Relaxed structures from a DFT study of IrF4 adsorbed on Si-terminated IrSi(011) (axes b < a < c)

They can include metastable forms and reference structures, such as a clean host or a free molecule. Learned potentials proposed many of the starting structures, and made any amorphous part.

A slab (F4Ir49Si48), relaxed in rev-vdW-DF2 with the first 48 atoms held:
101
Lattice="13.176 0 0 -5.5698 11.9409 0 0 0 22.5" pbc="T T F"
Si 6.923 2.416 6
Si -0.296 2.818 6
Si 2.237 5.401 6
Si 8.194 5.803 6
Si -2.449 8.386 6
Si 3.507 8.788 6
Si 6.04 11.371 6
Si -1.179 11.774 6
Ir 0.398 0.6 6.788
Ir 4.62 2.107 6.788
Ir 8.888 3.585 6.788
Ir -0.066 5.092 6.788
Ir 4.201 6.571 6.788
Ir 8.423 8.078 6.788
Ir -0.485 9.556 6.788
Ir 3.737 11.063 6.788
Ir 6.696 0.194 7.05
Ir 10.963 1.672 7.05
Ir 2.009 3.179 7.05
Ir 6.277 4.657 7.05
Ir -2.677 6.164 7.05
Ir 1.59 7.643 7.05
Ir 5.812 9.15 7.05
Ir -3.096 10.628 7.05
Si 2.703 0.961 7.837
Si 8.66 1.364 7.837
Si 11.193 3.947 7.837
Si 3.973 4.349 7.837
Si 6.506 6.932 7.837
Si -0.713 7.334 7.837
Si 1.82 9.917 7.837
Si 7.777 10.319 7.837
Si 12.434 0.724 8.916
Si 5.215 1.126 8.916
Si 7.747 3.709 8.916
Si 0.528 4.111 8.916
Si 3.061 6.694 8.916
Si 9.018 7.096 8.916
Si -1.625 9.68 8.916
Si 4.331 10.082 8.916
Ir 10.131 0.415 9.704
Ir 1.222 1.894 9.704
Ir 5.444 3.401 9.704
Ir 9.712 4.879 9.704
Ir 0.758 6.386 9.704
Ir 5.025 7.864 9.704
Ir -3.929 9.371 9.704
Ir 0.339 10.849 9.704
Ir 7.519 1.502 9.904
Ir -1.376 2.972 9.901
Ir 2.834 4.49 9.911
Ir 7.128 5.988 9.938
Ir -1.853 7.473 9.888
Ir 2.422 8.945 9.917
Ir 6.649 10.47 9.907
Ir -2.265 11.928 9.94
Si 3.506 2.282 10.747
Si 9.502 2.65 10.723
Si -1.158 5.244 10.713
Si 4.821 5.639 10.746
Si 7.327 8.265 10.734
Si 2.629 11.225 10.737
Si 0.116 8.621 10.77
Si -4.512 11.566 10.773
Si -3.212 8.476 11.765
Si 0.12 2.154 11.872
Si 6.121 2.506 11.895
Si 8.605 5.072 11.887
Si 1.444 5.48 11.893
Si 3.924 8.085 11.926
Si -0.793 11.097 11.894
Si 5.246 11.428 11.862
Ir 10.974 1.847 12.524
Ir -2.527 6.239 12.479
Ir 5.995 9.193 12.505
Ir 6.848 0.282 12.568
Ir 2.155 3.269 12.601
Ir 6.284 4.847 12.578
Ir 1.586 7.823 12.587
Ir -3.033 10.767 12.733
Ir 4.185 1.345 12.795
Ir 8.375 2.873 12.759
Ir -0.52 4.312 12.777
Ir 3.682 5.872 12.773
Ir 8.009 7.223 12.753
Ir 3.315 10.291 12.793
Ir 7.481 11.819 12.762
Ir -0.982 8.857 12.921
Si 9.114 0.643 13.409
Si 1.845 1.036 13.403
Si 4.421 3.637 13.418
Si -0.284 6.577 13.442
Si 0.99 10.028 13.438
Si 10.358 4.011 13.609
Si 5.686 7.019 13.613
Ir -3.508 8.591 14.141
Si 7.697 9.807 14.06
F 10.252 4.139 15.213
F 5.632 7.091 15.223
F 7.24 10.125 15.576
F -2.799 7.971 15.808

A slab (F4Ir49Si48), relaxed in rev-vdW-DF2 with the first 48 atoms held:
101
Lattice="13.176 0 0 -5.5698 11.9409 0 0 0 22.5" pbc="T T F"
Si 6.923 2.416 6
Si -0.296 2.818 6
Si 2.237 5.401 6
Si 8.194 5.803 6
Si -2.449 8.386 6
Si 3.507 8.788 6
Si 6.04 11.371 6
Si -1.179 11.774 6
Ir 0.398 0.6 6.788
Ir 4.62 2.107 6.788
Ir 8.888 3.585 6.788
Ir -0.066 5.092 6.788
Ir 4.201 6.571 6.788
Ir 8.423 8.078 6.788
Ir -0.485 9.556 6.788
Ir 3.737 11.063 6.788
Ir 6.696 0.194 7.05
Ir 10.963 1.672 7.05
Ir 2.009 3.179 7.05
Ir 6.277 4.657 7.05
Ir -2.677 6.164 7.05
Ir 1.59 7.643 7.05
Ir 5.812 9.15 7.05
Ir -3.096 10.628 7.05
Si 2.703 0.961 7.837
Si 8.66 1.364 7.837
Si 11.193 3.947 7.837
Si 3.973 4.349 7.837
Si 6.506 6.932 7.837
Si -0.713 7.334 7.837
Si 1.82 9.917 7.837
Si 7.777 10.319 7.837
Si 12.434 0.724 8.916
Si 5.215 1.126 8.916
Si 7.747 3.709 8.916
Si 0.528 4.111 8.916
Si 3.061 6.694 8.916
Si 9.018 7.096 8.916
Si -1.625 9.68 8.916
Si 4.331 10.082 8.916
Ir 10.131 0.415 9.704
Ir 1.222 1.894 9.704
Ir 5.444 3.401 9.704
Ir 9.712 4.879 9.704
Ir 0.758 6.386 9.704
Ir 5.025 7.864 9.704
Ir -3.929 9.371 9.704
Ir 0.339 10.849 9.704
Ir 7.523 1.505 9.904
Ir -1.376 2.973 9.906
Ir 2.836 4.491 9.906
Ir 7.11 5.958 9.91
Ir -1.856 7.468 9.895
Ir 2.417 8.942 9.916
Ir 6.633 10.452 9.899
Ir -2.258 11.933 9.934
Si 3.497 2.292 10.737
Si 9.5 2.653 10.739
Si -1.162 5.253 10.73
Si 7.314 8.241 10.737
Si 2.63 11.223 10.738
Si -4.561 11.614 10.715
Si 4.818 5.636 10.756
Si 0.113 8.62 10.779
Si -0.753 11.087 11.847
Si 0.137 2.146 11.897
Si 6.15 2.524 11.88
Si 8.594 5.133 11.881
Si 1.469 5.502 11.886
Si 3.904 8.116 11.89
Si -3.241 8.474 11.884
Si 5.242 11.449 11.874
Ir -2.509 6.262 12.546
Ir 6.858 0.303 12.557
Ir 10.992 1.853 12.562
Ir 2.167 3.276 12.602
Ir 6.299 4.844 12.615
Ir 1.611 7.835 12.636
Ir 5.968 9.238 12.569
Ir -3.06 10.793 12.568
Ir 4.195 1.336 12.741
Ir 7.488 11.83 12.733
Ir 8.388 2.892 12.816
Ir -0.48 4.332 12.8
Ir 3.698 5.874 12.819
Ir 8.013 7.334 12.78
Ir 3.313 10.314 12.814
Ir -0.982 8.871 12.853
Si 9.107 0.657 13.408
Si 4.407 3.613 13.422
Si 10.369 4.052 13.404
Si -0.262 6.609 13.419
Si 5.675 7.043 13.423
Si 0.99 10.044 13.443
Si 1.848 1.062 13.522
Si 8.175 9.624 13.52
F 1.984 0.786 15.21
F -1.925 8.951 15.19
F 8.538 9.703 15.189
Ir -2.724 10.726 15.169
F -0.994 11.575 15.245

A slab (F4Ir49Si48), relaxed in rev-vdW-DF2 with the first 48 atoms held:
101
Lattice="13.176 0 0 -5.5698 11.9409 0 0 0 22.5" pbc="T T F"
Si 6.923 2.416 6
Si -0.296 2.818 6
Si 2.237 5.401 6
Si 8.194 5.803 6
Si -2.449 8.386 6
Si 3.507 8.788 6
Si 6.04 11.371 6
Si -1.179 11.774 6
Ir 0.398 0.6 6.788
Ir 4.62 2.107 6.788
Ir 8.888 3.585 6.788
Ir -0.066 5.092 6.788
Ir 4.201 6.571 6.788
Ir 8.423 8.078 6.788
Ir -0.485 9.556 6.788
Ir 3.737 11.063 6.788
Ir 6.696 0.194 7.05
Ir 10.963 1.672 7.05
Ir 2.009 3.179 7.05
Ir 6.277 4.657 7.05
Ir -2.677 6.164 7.05
Ir 1.59 7.643 7.05
Ir 5.812 9.15 7.05
Ir -3.096 10.628 7.05
Si 2.703 0.961 7.837
Si 8.66 1.364 7.837
Si 11.193 3.947 7.837
Si 3.973 4.349 7.837
Si 6.506 6.932 7.837
Si -0.713 7.334 7.837
Si 1.82 9.917 7.837
Si 7.777 10.319 7.837
Si 12.434 0.724 8.916
Si 5.215 1.126 8.916
Si 7.747 3.709 8.916
Si 0.528 4.111 8.916
Si 3.061 6.694 8.916
Si 9.018 7.096 8.916
Si -1.625 9.68 8.916
Si 4.331 10.082 8.916
Ir 10.131 0.415 9.704
Ir 1.222 1.894 9.704
Ir 5.444 3.401 9.704
Ir 9.712 4.879 9.704
Ir 0.758 6.386 9.704
Ir 5.025 7.864 9.704
Ir -3.929 9.371 9.704
Ir 0.339 10.849 9.704
Ir 7.519 1.502 9.904
Ir -1.376 2.972 9.901
Ir 2.834 4.49 9.911
Ir 7.128 5.988 9.938
Ir -1.853 7.472 9.889
Ir 2.422 8.945 9.917
Ir 6.649 10.47 9.907
Ir -2.265 11.928 9.94
Si 3.505 2.283 10.747
Si 9.502 2.651 10.724
Si -1.158 5.243 10.714
Si 4.821 5.639 10.746
Si 7.327 8.265 10.734
Si 2.629 11.225 10.737
Si 0.116 8.62 10.77
Si -4.513 11.566 10.773
Si -3.213 8.477 11.766
Si 0.119 2.155 11.873
Si 6.122 2.507 11.895
Si 8.605 5.073 11.887
Si 1.444 5.48 11.894
Si 3.923 8.085 11.926
Si -0.793 11.097 11.893
Si 5.246 11.429 11.863
Ir 10.975 1.848 12.527
Ir -2.527 6.24 12.479
Ir 5.994 9.193 12.503
Ir 6.848 0.282 12.568
Ir 2.155 3.269 12.603
Ir 6.284 4.848 12.578
Ir 1.586 7.824 12.587
Ir -3.032 10.768 12.733
Ir 4.185 1.346 12.794
Ir 8.375 2.874 12.76
Ir -0.52 4.313 12.78
Ir 3.681 5.872 12.773
Ir 8.009 7.225 12.756
Ir 3.315 10.292 12.794
Ir 7.481 11.819 12.762
Ir -0.982 8.858 12.92
Si 9.114 0.644 13.409
Si 1.845 1.036 13.403
Si 4.421 3.638 13.417
Si -0.284 6.578 13.442
Si 0.99 10.029 13.438
Si 10.357 4.012 13.61
Si 5.685 7.02 13.612
Ir -3.506 8.594 14.143
Si 7.694 9.805 14.059
F 10.252 4.142 15.214
F 5.63 7.095 15.223
F 7.235 10.125 15.575
F -2.784 7.973 15.802

A slab (F4Ir49Si48), relaxed in rev-vdW-DF2 with the first 48 atoms held:
101
Lattice="13.176 0 0 -5.5698 11.9409 0 0 0 22.5" pbc="T T F"
Si 6.923 2.416 6
Si -0.296 2.818 6
Si 2.237 5.401 6
Si 8.194 5.803 6
Si -2.449 8.386 6
Si 3.507 8.788 6
Si 6.04 11.371 6
Si -1.179 11.774 6
Ir 0.398 0.6 6.788
Ir 4.62 2.107 6.788
Ir 8.888 3.585 6.788
Ir -0.066 5.092 6.788
Ir 4.201 6.571 6.788
Ir 8.423 8.078 6.788
Ir -0.485 9.556 6.788
Ir 3.737 11.063 6.788
Ir 6.696 0.194 7.05
Ir 10.963 1.672 7.05
Ir 2.009 3.179 7.05
Ir 6.277 4.657 7.05
Ir -2.677 6.164 7.05
Ir 1.59 7.643 7.05
Ir 5.812 9.15 7.05
Ir -3.096 10.628 7.05
Si 2.703 0.961 7.837
Si 8.66 1.364 7.837
Si 11.193 3.947 7.837
Si 3.973 4.349 7.837
Si 6.506 6.932 7.837
Si -0.713 7.334 7.837
Si 1.82 9.917 7.837
Si 7.777 10.319 7.837
Si 12.434 0.724 8.916
Si 5.215 1.126 8.916
Si 7.747 3.709 8.916
Si 0.528 4.111 8.916
Si 3.061 6.694 8.916
Si 9.018 7.096 8.916
Si -1.625 9.68 8.916
Si 4.331 10.082 8.916
Ir 10.131 0.415 9.704
Ir 1.222 1.894 9.704
Ir 5.444 3.401 9.704
Ir 9.712 4.879 9.704
Ir 0.758 6.386 9.704
Ir 5.025 7.864 9.704
Ir -3.929 9.371 9.704
Ir 0.339 10.849 9.704
Ir 7.521 1.503 9.906
Ir -1.378 2.969 9.895
Ir 2.838 4.492 9.935
Ir 7.117 5.962 9.907
Ir -1.848 7.464 9.917
Ir 2.429 8.947 9.904
Ir 6.64 10.455 9.911
Ir -2.263 11.923 9.899
Si 3.522 2.269 10.718
Si 9.497 2.661 10.731
Si 4.846 5.631 10.737
Si 0.129 8.621 10.74
Si 2.634 11.224 10.741
Si -4.553 11.605 10.738
Si -1.167 5.238 10.782
Si 7.316 8.242 10.757
Si 1.438 5.501 11.848
Si 0.123 2.143 11.884
Si 6.135 2.529 11.898
Si 8.614 5.154 11.886
Si 3.935 8.138 11.881
Si -3.223 8.465 11.89
Si -0.768 11.088 11.875
Si 5.267 11.455 11.882
Ir 10.984 1.87 12.547
Ir 6.851 0.302 12.565
Ir 2.147 3.287 12.572
Ir 6.301 4.846 12.602
Ir -2.508 6.27 12.638
Ir 1.623 7.84 12.56
Ir 5.976 9.253 12.618
Ir -3.078 10.811 12.571
Ir 4.198 1.344 12.737
Ir 3.686 5.863 12.741
Ir 8.378 2.893 12.802
Ir 8.009 7.331 12.821
Ir -0.981 8.86 12.816
Ir 3.324 10.321 12.818
Ir 7.508 11.859 12.782
Ir -0.473 4.357 12.857
Si 9.107 0.666 13.405
Si 10.348 4.054 13.42
Si -0.244 6.64 13.445
Si 5.659 7.019 13.422
Si 8.232 9.617 13.424
Si 0.993 10.028 13.409
Si 1.907 1.034 13.521
Si 4.429 3.622 13.525
F 1.827 1.397 15.19
F -0.004 3.535 15.193
Ir 1.941 3.564 15.172
F 4.122 3.629 15.213
F 1.974 5.491 15.257
